Relaxed structures from a DFT study of an adlayer of CH3O on Si-terminated PtSi(011) (axes b < a < c)

They can include metastable forms and reference structures, such as a clean host or a free molecule. Learned potentials proposed many of the starting structures, and made any amorphous part.

A slab (C17H51O17Pt48Si48), relaxed in rev-vdW-DF2 with the first 48 atoms held:
181
Lattice="13.2958 0 0 -5.9615 11.8844 0 0 0 25" pbc="T T F"
Si 6.135 1.099 6
Si 12.101 1.52 6
Si 1.321 4.07 6
Si 7.286 4.491 6
Si -3.494 7.041 6
Si 2.472 7.462 6
Si 4.988 10.012 6
Si -2.342 10.433 6
Pt 3.877 0.831 6.859
Pt 8.06 2.352 6.859
Pt -0.938 3.802 6.859
Pt 3.245 5.323 6.859
Pt 7.544 6.773 6.859
Pt -1.569 8.294 6.859
Pt 2.729 9.744 6.859
Pt 6.912 11.265 6.859
Pt 10.164 0.376 7.21
Pt 1.167 1.826 7.21
Pt 5.35 3.347 7.21
Pt 9.648 4.797 7.21
Pt 0.535 6.318 7.21
Pt 4.834 7.768 7.21
Pt -4.279 9.289 7.21
Pt 0.019 10.739 7.21
Si 7.906 0.108 8.069
Si 10.422 2.658 8.069
Si 3.091 3.079 8.069
Si 5.607 5.629 8.069
Si -1.723 6.051 8.069
Si 0.793 8.601 8.069
Si 6.758 9.022 8.069
Si -4.021 11.572 8.069
Si 4.608 0.151 9.099
Si 7.124 2.701 9.099
Si -0.206 3.122 9.099
Si 2.31 5.672 9.099
Si 8.275 6.093 9.099
Si -2.505 8.643 9.099
Si 3.461 9.065 9.099
Si 5.977 11.615 9.099
Pt 0.567 0.984 9.958
Pt 4.866 2.433 9.958
Pt 9.049 3.955 9.958
Pt 0.051 5.405 9.958
Pt 4.234 6.926 9.958
Pt 8.533 8.376 9.958
Pt -0.58 9.897 9.958
Pt 3.719 11.347 9.958
Pt 11.162 1.958 10.181
Pt 6.347 4.927 10.177
Pt 1.524 7.88 10.176
Pt -3.311 10.859 10.191
Pt 6.98 0.486 10.373
Pt 2.154 3.438 10.424
Pt -2.66 6.43 10.376
Pt 5.814 9.408 10.366
Si -1.902 4.244 11.103
Si 4.141 4.621 11.123
Si 6.567 7.227 11.087
Si -0.684 7.61 11.134
Si 1.77 10.168 11.094
Si 2.87 1.252 11.164
Si 8.969 1.662 11.17
Si 7.776 10.593 11.205
Si 8.038 4.146 12.204
Si 3.19 7.153 12.21
Si -1.665 10.159 12.193
Si -0.33 1.204 12.274
Si 5.59 1.596 12.283
Si 9.212 7.589 12.309
Si 4.453 10.549 12.304
Si 0.848 4.52 12.385
Pt 10.609 0.934 12.798
Pt 5.74 3.873 12.776
Pt 0.899 6.85 12.792
Pt -3.928 9.871 12.854
Pt 7.361 6.328 13.043
Pt 0.42 11.191 13.033
Pt -1.078 3.37 13.073
Pt 10.065 5.266 13.087
Pt 5.248 8.267 13.066
Pt 2.581 9.33 13.082
Pt 3.713 0.477 13.161
Pt 3.149 4.941 13.223
Pt -1.767 7.88 13.245
Pt 7.912 1.92 13.307
Pt 6.729 10.905 13.39
Pt 1.611 2.29 13.472
Si 9.284 3.521 14.524
Si 4.49 6.549 14.536
Si -0.353 9.419 14.475
Si 7.669 0.14 14.878
Si 0.587 0.542 14.856
Si -1.861 6.142 14.858
Si 6.517 9.13 14.941
O -0.354 5.647 15.315
O 7.921 8.355 15.322
O 2.956 11.008 15.277
Si 3.015 2.587 15.395
O 10.526 2.8 15.386
H 6.265 3.982 15.495
O 3.324 7.219 15.529
O -1.447 10.183 15.475
H 5.773 2.267 15.592
H 0.336 3.729 15.597
O 5.681 6.131 15.635
O 0.776 8.836 15.57
H -3.326 9.349 15.64
O 3.8 1.128 15.656
O 4.239 3.687 15.661
O 8.348 4.211 15.728
H 10.584 0.784 15.864
O -0.454 1.299 15.919
O -4.388 11.544 15.884
C 5.572 3.277 15.954
H 8.263 6.458 16.023
H 1.412 6.612 15.979
C 10.162 1.72 16.246
C -0.191 4.507 16.156
H 2.636 5.336 16.162
C -2.394 9.43 16.214
O 6.855 0.422 16.291
H 9.067 1.63 16.303
O -2.684 6.092 16.308
C 2.436 6.407 16.299
O 5.648 9.26 16.337
C 8.121 7.468 16.416
H -2.035 8.417 16.434
H 3.377 9.362 16.416
H -1.161 4.104 16.474
C 3.096 10.41 16.561
O 2.083 2.845 16.764
C 4.026 0.709 17
H 0.405 4.792 17.036
C 5.384 6.008 17.027
H 9.027 7.779 16.953
C 0.501 8.721 16.96
H -4.755 9.82 16.958
C -4.953 10.892 17.01
H -1.318 11.695 16.962
H 5.721 3.3 17.051
C 8.568 4.136 17.122
H 7.277 7.478 17.109
H 2.168 10.464 17.133
H 3.884 10.944 17.112
H 7.262 11.04 17.061
H 4.601 5.262 17.201
H -0.131 7.845 17.161
H -2.575 9.946 17.169
C -0.338 1.509 17.315
H 10.528 1.925 17.26
H -0.004 9.62 17.349
H 9.604 3.868 17.362
H 2.562 6.649 17.37
H 5.047 6.969 17.434
H 3.072 0.498 17.499
H 6.296 5.686 17.544
H 1.448 8.578 17.494
H 4.554 1.489 17.572
H -0.632 2.541 17.551
H 7.892 3.395 17.579
H 8.361 5.119 17.573
C -2.201 6.183 17.635
C 7.131 0.643 17.661
H 0.684 1.365 17.675
H -1.116 6.351 17.685
C 5.721 9.373 17.738
H 8.206 0.658 17.889
H 12.281 0.827 17.86
H -4.508 11.282 17.943
H 6.7 1.61 17.963
C 2.527 3.296 18.026
H 3.584 3.606 18.017
H 5.654 10.431 18.046
H -2.422 5.252 18.182
H -2.709 7.015 18.153
H 4.861 8.848 18.184
H 6.647 8.956 18.161
H 1.921 4.163 18.346
H 0.695 11.738 18.268
H 2.405 2.497 18.779

A slab (C17H51O17Pt48Si48), relaxed in rev-vdW-DF2 with the first 48 atoms held:
181
Lattice="13.2958 0 0 -5.9615 11.8844 0 0 0 25" pbc="T T F"
Si 6.135 1.099 6
Si 12.101 1.52 6
Si 1.321 4.07 6
Si 7.286 4.491 6
Si -3.494 7.041 6
Si 2.472 7.462 6
Si 4.988 10.012 6
Si -2.342 10.433 6
Pt 3.877 0.831 6.859
Pt 8.06 2.352 6.859
Pt -0.938 3.802 6.859
Pt 3.245 5.323 6.859
Pt 7.544 6.773 6.859
Pt -1.569 8.294 6.859
Pt 2.729 9.744 6.859
Pt 6.912 11.265 6.859
Pt 10.164 0.376 7.21
Pt 1.167 1.826 7.21
Pt 5.35 3.347 7.21
Pt 9.648 4.797 7.21
Pt 0.535 6.318 7.21
Pt 4.834 7.768 7.21
Pt -4.279 9.289 7.21
Pt 0.019 10.739 7.21
Si 7.906 0.108 8.069
Si 10.422 2.658 8.069
Si 3.091 3.079 8.069
Si 5.607 5.629 8.069
Si -1.723 6.051 8.069
Si 0.793 8.601 8.069
Si 6.758 9.022 8.069
Si -4.021 11.572 8.069
Si 4.608 0.151 9.099
Si 7.124 2.701 9.099
Si -0.206 3.122 9.099
Si 2.31 5.672 9.099
Si 8.275 6.093 9.099
Si -2.505 8.643 9.099
Si 3.461 9.065 9.099
Si 5.977 11.615 9.099
Pt 0.567 0.984 9.958
Pt 4.866 2.433 9.958
Pt 9.049 3.955 9.958
Pt 0.051 5.405 9.958
Pt 4.234 6.926 9.958
Pt 8.533 8.376 9.958
Pt -0.58 9.897 9.958
Pt 3.719 11.347 9.958
Pt 11.152 1.956 10.185
Pt 6.327 4.91 10.219
Pt 1.512 7.885 10.181
Pt -3.276 10.873 10.185
Pt 6.982 0.478 10.389
Pt 2.16 3.465 10.408
Pt -2.658 6.426 10.403
Pt 5.819 9.407 10.353
Si -1.91 4.241 11.109
Si 6.567 7.22 11.11
Si 1.755 10.169 11.108
Si 7.809 10.581 11.102
Si 2.855 1.284 11.159
Si 8.958 1.672 11.189
Si 4.141 4.625 11.182
Si -0.693 7.614 11.174
Si -0.353 1.252 12.227
Si 8.04 4.165 12.232
Si 3.187 7.175 12.177
Si -1.637 10.094 12.178
Si 5.604 1.562 12.268
Si 9.259 7.554 12.324
Si 4.391 10.576 12.288
Si 0.829 4.56 12.374
Pt 10.597 0.959 12.818
Pt 0.893 6.874 12.81
Pt -3.926 9.848 12.787
Pt 5.745 3.838 12.853
Pt 5.253 8.3 13.029
Pt 3.707 0.4 13.105
Pt -1.073 3.404 13.086
Pt 7.393 6.341 13.075
Pt 2.546 9.337 13.097
Pt 0.402 11.21 13.101
Pt 10.096 5.269 13.163
Pt 6.708 10.867 13.199
Pt 1.672 2.318 13.314
Pt 3.093 4.973 13.271
Pt -1.741 7.876 13.338
Pt 7.945 1.936 13.36
Si 4.373 6.67 14.514
Si 0.652 0.439 14.6
Si 9.295 3.537 14.597
Si -0.532 9.586 14.586
Si 7.733 0.115 14.905
O 4.817 2.986 14.944
Si 6.53 9.234 14.888
Si -1.894 6.162 15.008
Si 3.148 2.843 15.2
O 7.794 8.25 15.269
O 3.042 11.021 15.332
O 3.264 7.612 15.358
O -1.774 10.353 15.415
O -0.5 1.279 15.468
O 10.499 2.865 15.546
O -0.433 5.574 15.524
H -3.598 9.382 15.598
H -0.178 3.302 15.66
O 8.335 4.317 15.735
O 5.436 6.166 15.705
H 1.316 7.088 15.769
O 0.506 9.154 15.827
O -4.681 11.349 15.807
H 6.535 2.48 15.923
H 6.125 4.21 15.943
H 10.673 0.855 16.014
C 5.723 3.203 16.029
O 3.02 1.44 16.106
C -2.66 9.504 16.145
C 2.304 6.996 16.224
O 6.901 0.361 16.324
C -0.122 2.388 16.263
H 8.343 6.596 16.308
H -2.226 8.51 16.302
O 5.825 9.711 16.292
C 10.194 1.762 16.399
O 2.808 3.956 16.446
H 2.529 5.937 16.369
O -2.797 6.258 16.4
H 4.898 0.673 16.511
H 9.108 1.605 16.463
C 7.951 7.593 16.518
H 3.548 9.428 16.497
C 3.151 10.437 16.625
H 0.896 2.28 16.654
H 0.854 4.758 16.852
C -0.104 5.276 16.877
C 3.948 0.868 17.009
H 5.226 3.069 16.999
H -0.811 2.468 17.116
C 8.435 4.146 17.134
C 5.098 6.105 17.09
H 7.007 7.513 17.058
H 8.67 8.157 17.133
H -2.851 9.952 17.133
H 2.182 10.386 17.122
H 2.321 7.519 17.195
C 0.116 9.093 17.187
H 3.836 11.042 17.238
C -4.999 11.548 17.175
H -0.855 4.625 17.343
H 4.346 5.334 17.269
H 7.229 11.768 17.307
H 10.557 1.981 17.418
H 4.711 7.07 17.447
H -0.437 8.165 17.402
H -2.417 11.794 17.358
H 7.858 3.27 17.475
H 9.478 4.025 17.459
H 0 6.193 17.478
H -0.513 9.951 17.468
H 1.543 0.49 17.609
H 8.017 5.036 17.628
C 7.099 0.578 17.707
H 6.005 5.847 17.655
C 5.877 9.615 17.702
H -4.751 10.623 17.716
C 2.732 3.696 17.839
C -2.695 6.435 17.798
H 1.018 9.086 17.817
H 4.107 1.505 17.899
H 8.161 0.631 17.988
H 6.614 1.524 17.997
H 2.136 2.798 18.065
H -2.017 7.262 18.065
H 5.107 8.915 18.063
H 6.856 9.291 18.073
H 5.66 10.604 18.133
H 9.605 6.68 18.195
H 3.731 3.565 18.291
H 2.258 4.563 18.331
H -2.348 5.523 18.304
H 0.666 11.65 18.283

A slab (C17H51O17Pt48Si48), relaxed in rev-vdW-DF2 with the first 48 atoms held:
181
Lattice="13.2958 0 0 -5.9615 11.8844 0 0 0 25" pbc="T T F"
Si 6.135 1.099 6
Si 12.101 1.52 6
Si 1.321 4.07 6
Si 7.286 4.491 6
Si -3.494 7.041 6
Si 2.472 7.462 6
Si 4.988 10.012 6
Si -2.342 10.433 6
Pt 3.877 0.831 6.859
Pt 8.06 2.352 6.859
Pt -0.938 3.802 6.859
Pt 3.245 5.323 6.859
Pt 7.544 6.773 6.859
Pt -1.569 8.294 6.859
Pt 2.729 9.744 6.859
Pt 6.912 11.265 6.859
Pt 10.164 0.376 7.21
Pt 1.167 1.826 7.21
Pt 5.35 3.347 7.21
Pt 9.648 4.797 7.21
Pt 0.535 6.318 7.21
Pt 4.834 7.768 7.21
Pt -4.279 9.289 7.21
Pt 0.019 10.739 7.21
Si 7.906 0.108 8.069
Si 10.422 2.658 8.069
Si 3.091 3.079 8.069
Si 5.607 5.629 8.069
Si -1.723 6.051 8.069
Si 0.793 8.601 8.069
Si 6.758 9.022 8.069
Si -4.021 11.572 8.069
Si 4.608 0.151 9.099
Si 7.124 2.701 9.099
Si -0.206 3.122 9.099
Si 2.31 5.672 9.099
Si 8.275 6.093 9.099
Si -2.505 8.643 9.099
Si 3.461 9.065 9.099
Si 5.977 11.615 9.099
Pt 0.567 0.984 9.958
Pt 4.866 2.433 9.958
Pt 9.049 3.955 9.958
Pt 0.051 5.405 9.958
Pt 4.234 6.926 9.958
Pt 8.533 8.376 9.958
Pt -0.58 9.897 9.958
Pt 3.719 11.347 9.958
Pt 11.137 1.968 10.184
Pt 6.324 4.92 10.227
Pt 1.521 7.897 10.186
Pt -3.291 10.876 10.188
Pt 6.977 0.474 10.361
Pt 2.154 3.457 10.448
Pt -2.654 6.426 10.396
Pt 5.824 9.394 10.393
Si -1.895 4.244 11.142
Si 6.577 7.219 11.145
Si 1.775 10.179 11.127
Si 2.869 1.281 11.174
Si 8.905 1.705 11.213
Si 4.14 4.617 11.19
Si -0.696 7.623 11.155
Si 7.792 10.591 11.154
Si -1.62 10.155 12.148
Si -0.366 1.234 12.181
Si 8.02 4.174 12.169
Si 3.2 7.172 12.161
Si 5.616 1.585 12.287
Si 9.227 7.568 12.331
Si 4.424 10.529 12.325
Si 0.8 4.545 12.406
Pt 10.555 0.926 12.741
Pt 0.882 6.868 12.776
Pt -3.924 9.851 12.79
Pt 5.712 3.856 12.868
Pt 3.706 0.416 13.124
Pt -1.111 3.346 13.108
Pt 10.088 5.338 13.12
Pt 7.357 6.339 13.117
Pt 2.552 9.313 13.116
Pt 0.492 11.284 13.099
Pt 5.268 8.305 13.157
Pt 3.082 4.995 13.274
Pt -1.728 7.95 13.321
Pt 6.727 10.922 13.305
Pt 1.628 2.349 13.419
Pt 7.948 2.042 13.456
Si -0.573 9.711 14.537
Si 4.184 6.759 14.591
Si 0.311 0.765 14.722
Si 8.979 3.883 14.654
Si -1.855 6.203 14.933
Si 7.6 0.3 15.044
Si 6.478 9.308 15.021
O 4.782 2.85 15.058
O 12.349 1.823 15.172
O 7.715 4.909 15.193
O -1.772 10.716 15.195
H 10.323 1.453 15.335
Si 3.103 2.751 15.278
O 2.927 7.679 15.255
O -0.544 5.309 15.366
H -3.19 9.192 15.384
O 7.813 8.556 15.644
H 1.001 7.038 15.672
O 2.898 11.299 15.657
H 11.335 0.087 15.796
C 11.251 1.18 15.842
H -3.715 10.836 15.849
O 5.036 6.287 15.938
O 0.281 9.199 15.864
C -2.885 10.129 15.873
H 6.573 2.967 16.032
H 0.437 3.697 16.116
O 9.843 3.651 16.078
C 1.996 6.998 16.118
O 0.546 0.027 16.222
C 5.533 3.258 16.208
H 2.283 5.948 16.238
O 2.886 1.409 16.253
H 5.452 4.34 16.318
H 7.252 6.535 16.303
O 5.507 9.644 16.321
O 6.626 0.553 16.379
O 2.782 3.998 16.377
O -2.582 6.672 16.363
C -0.3 4.428 16.457
C 7.734 5.575 16.454
H 3.18 9.458 16.515
H -1.216 3.903 16.758
H 8.757 5.719 16.805
C 2.777 10.436 16.791
H 4.635 0.53 16.896
H 11.23 1.516 16.887
H -2.623 9.916 16.919
H 9.035 1.948 16.96
H 9.163 7.961 17.032
C 8.252 8.56 17
H 5.17 2.759 17.114
H 1.99 7.506 17.096
H 1.739 10.327 17.102
C 9.29 2.988 17.206
H 7.156 5 17.197
H -1.121 8.427 17.198
C -0.261 9.11 17.172
C 3.68 0.88 17.299
H 0.564 1.828 17.308
H 0.118 4.989 17.307
C 4.779 6.692 17.275
H 4.26 7.658 17.311
H 8.479 9.583 17.333
C 0.467 0.745 17.453
H -0.581 10.099 17.537
H 8.389 3.489 17.587
H 3.347 10.857 17.63
H 3.151 0.022 17.739
C -2.333 6.301 17.714
H 7.503 8.122 17.677
C 5.707 10.066 17.659
C 6.926 0.717 17.754
C 2.636 3.892 17.778
H 4.176 5.934 17.795
H 5.742 6.79 17.801
H 0.518 8.721 17.847
H 5.226 11.043 17.806
H 12.798 0.549 17.941
H -2.628 5.258 17.901
H 6.761 10.174 17.922
H 7.988 0.566 17.988
H 10.047 2.977 18.008
H -1.275 6.426 17.987
H 1.269 0.405 18.124
H 3.851 1.609 18.111
H 6.644 1.732 18.075
H 2.009 3.035 18.07
H 2.156 4.813 18.151
H 3.614 3.792 18.284
H 5.236 9.344 18.348
H 0.381 11.879 18.349
H -2.934 6.958 18.366
